Relaxed structures: Fm-3m NdSe(100) on P63/mmc SrAgP(10-14)

4 cells of NdSe(100) on 1 of SrAgP(10-14), with [011] along [1-210]; the film is strained by +4.3% and +2.8% in the plane and −0.8% along its normal. The learned potential PET-MAD placed the film on the substrate, for up to three pairs of terminations. DFT then relaxed up to 6 Å on each side of the interface, with the rest of the substrate held and the rest of the film rigid, and the same atoms of each slab alone.

The interface (26 Ag, 16 Nd, 26 P, 16 Se and 26 Sr atoms), relaxed in r2SCAN+rVV10:
110
Lattice="4.394 0 0 0 17.3138 0 0 0 50.4" pbc="T T F"
Ag 2.199 5.796 7.681
P 0 6.056 8.532
Sr 4.389 3.096 9.087
Sr 4.391 11.581 9.143
Ag 0.002 8.439 9.265
P 0.002 17.194 9.733
Ag 2.2 1.007 10.018
P 2.198 9.706 10.016
Sr 2.196 6.465 10.719
Sr 2.198 15.29 10.661
Ag 2.197 11.954 11.315
P 2.198 3.276 11.366
P 4.393 13.056 11.891
Ag 0.002 4.425 11.96
Sr 4.393 1.191 12.519
Sr 4.392 9.769 12.503
Ag 0.002 15.3 13.095
P 0 6.638 13.179
Ag 2.197 7.733 13.729
P 2.197 16.389 13.729
Sr 2.197 4.519 14.334
Sr 2.197 13.176 14.334
Ag 2.197 1.306 14.938
P 2.197 9.963 14.938
P 0 2.421 15.543
Ag 0 11.078 15.543
Sr 0 7.865 16.147
Sr 0 16.521 16.147
Ag 0 4.651 16.752
P 0 13.308 16.752
P 2.197 5.766 17.356
Ag 2.197 14.423 17.356
Sr 2.197 2.553 17.961
Sr 2.197 11.21 17.961
Ag 2.197 7.997 18.565
P 2.197 16.654 18.565
Ag 0 0.455 19.17
P 0 9.112 19.17
Sr 0 5.898 19.774
Sr 0 14.555 19.774
P 0 2.685 20.379
Ag 0 11.342 20.379
Ag 2.197 3.8 20.983
P 2.197 12.457 20.983
Sr 2.197 0.587 21.588
Sr 2.197 9.244 21.588
P 2.197 6.03 22.192
Ag 2.197 14.687 22.192
Ag 0 7.146 22.797
P 0 15.803 22.797
Sr 0 3.932 23.401
Sr 0 12.589 23.401
Ag 0 0.719 24.006
P 0 9.376 24.006
P 2.197 1.834 24.61
Ag 2.197 10.491 24.61
Sr 2.197 7.278 25.215
Sr 2.197 15.935 25.215
Ag 2.197 4.064 25.819
P 2.197 12.721 25.819
P 0 5.192 26.342
Ag 0 13.821 26.512
Sr 0 1.985 27.035
Sr 0.001 10.646 27.051
Ag 0.001 7.403 27.597
P 0 16.016 27.772
P 2.198 8.603 28.174
Ag 2.197 17.151 28.279
Sr 2.199 5.27 28.673
Sr 2.198 13.881 29.117
P 2.198 2.155 29.445
Ag 2.199 10.786 29.615
Ag 0.001 3.286 30.2
P 0.003 11.834 30.265
Sr 0.002 8.679 30.438
Sr 0 0.198 30.537
P 0.003 5.711 30.775
Ag 2.2 6.428 31.529
Se 2.203 8.983 33.248
Nd 0.006 11.391 33.165
Se 2.203 0.322 33.282
Se 2.203 13.378 33.424
Nd 0.006 2.498 33.629
Nd 0.006 15.412 33.63
Se 2.202 4.486 33.669
Nd 0.004 6.586 33.671
Nd 2.203 0.285 36.348
Se 0.006 11.154 36.319
Nd 2.203 9.001 36.396
Nd 2.203 13.332 36.442
Se 0.006 2.474 36.479
Nd 2.204 4.7 36.54
Se 0.006 6.862 36.521
Se 0.006 15.486 36.473
Se 2.203 0.357 39.38
Nd 0.008 2.522 39.409
Se 2.203 4.686 39.38
Nd 0.008 6.851 39.409
Se 2.203 9.014 39.38
Nd 0.008 11.179 39.409
Se 2.203 13.343 39.38
Nd 0.008 15.508 39.409
Nd 2.202 0.36 42.266
Nd 2.202 4.688 42.266
Nd 2.202 9.017 42.266
Nd 2.202 13.345 42.266
Se 0.007 2.524 42.542
Se 0.007 6.852 42.542
Se 0.007 11.181 42.542
Se 0.007 15.509 42.542

The strained slab of Fm-3m NdSe(100) alone (16 Nd and 16 Se atoms), relaxed in r2SCAN+rVV10:
32
Lattice="4.394 0 0 0 17.3138 0 0 0 22.4" pbc="T T F"
Se 2.207 0.383 6.664
Se 2.207 4.711 6.664
Se 2.207 9.04 6.664
Se 2.207 13.368 6.664
Nd 0.011 2.547 6.993
Nd 0.011 6.876 6.993
Nd 0.011 11.204 6.993
Nd 0.011 15.533 6.993
Nd 2.208 0.382 9.711
Nd 2.208 4.711 9.711
Nd 2.208 9.039 9.711
Nd 2.208 13.367 9.711
Se 0.011 2.546 9.805
Se 0.011 6.875 9.805
Se 0.011 11.203 9.805
Se 0.011 15.532 9.805
Se 2.207 0.381 12.691
Nd 0.013 2.546 12.72
Se 2.207 4.71 12.691
Nd 0.013 6.875 12.72
Se 2.207 9.038 12.691
Nd 0.013 11.203 12.72
Se 2.207 13.367 12.691
Nd 0.013 15.531 12.72
Nd 2.207 0.383 15.578
Nd 2.207 4.712 15.578
Nd 2.207 9.04 15.578
Nd 2.207 13.369 15.578
Se 0.011 2.547 15.854
Se 0.011 6.876 15.854
Se 0.011 11.204 15.854
Se 0.011 15.533 15.854
